Relaxed point defects in NaAl3 (P63/mmc)

Each is one defect in a periodic cell, named by the atoms that it adds and removes. Nearby atoms may have rearranged, and its site needn't be the most stable one. Unless it was free, the lattice is the bulk crystal's, which may come from another functional.

One interstitial N atom (Al54NNa18), relaxed in r2SCAN with the lattice free:
73
Lattice="8.4399 4.8396 0 -0.0288 9.7289 0 0 0 17.6419" pbc="T T T"
Al 2.817 4.869 0.005
Al -0.026 9.725 0.005
Na -0.002 3.248 0.607
Na 2.807 8.116 0.658
Na 5.598 12.95 0.658
Al 1.409 0.824 2.179
Al 2.803 3.238 2.179
Al 1.376 5.672 2.226
Al 4.237 5.679 2.226
Al 7.028 5.682 2.226
Al -0.017 8.09 2.226
Al 5.642 8.06 2.174
Al 7.063 10.522 2.174
Al 4.206 10.531 2.436
Al 2.599 1.746 4.412
Na -0.004 3.249 4.412
Al 2.816 4.813 4.412
Al 5.622 6.522 4.412
Na 2.84 8.164 4.412
Al 5.832 9.592 4.412
Al 0.023 9.753 4.412
N 4.2 10.534 4.412
Al 8.386 11.309 4.412
Na 5.572 12.897 4.412
Al 4.206 10.531 6.389
Al 1.409 0.824 6.646
Al 2.803 3.238 6.646
Al 1.376 5.672 6.599
Al 4.237 5.679 6.598
Al 7.028 5.682 6.599
Al -0.017 8.09 6.598
Al 5.642 8.06 6.651
Al 7.063 10.522 6.651
Na -0.002 3.248 8.218
Na 2.807 8.116 8.166
Na 5.598 12.95 8.166
Al 2.817 4.869 8.819
Al -0.026 9.725 8.819
Al 5.603 9.724 8.827
Na -0.006 6.495 9.466
Na 5.624 6.467 9.466
Na 2.796 11.345 9.454
Al 4.233 4.033 11.047
Al 2.808 6.507 11.047
Al 1.407 8.916 11.047
Al 4.186 8.899 11.031
Al 7.038 8.895 11.046
Al 5.609 11.364 11.031
Al 6.992 13.753 11.047
Al 1.384 4.055 11.054
Al 8.432 6.483 11.054
Na 2.801 1.629 13.233
Al 2.825 4.865 13.233
Na -0.008 6.494 13.233
Na 5.624 6.469 13.233
Al 2.803 8.119 13.233
Al 8.401 8.109 13.233
Al -0.017 9.72 13.233
Al 5.605 9.723 13.233
Al 5.593 12.951 13.233
Al 4.233 4.033 15.42
Al 1.384 4.055 15.412
Al 2.808 6.507 15.419
Al 8.432 6.483 15.412
Al 1.407 8.916 15.42
Al 4.186 8.899 15.435
Al 7.038 8.895 15.421
Al 5.609 11.364 15.435
Al 6.992 13.753 15.419
Na -0.006 6.495 17
Na 5.624 6.467 17
Na 2.796 11.345 17.013
Al 5.603 9.724 17.64
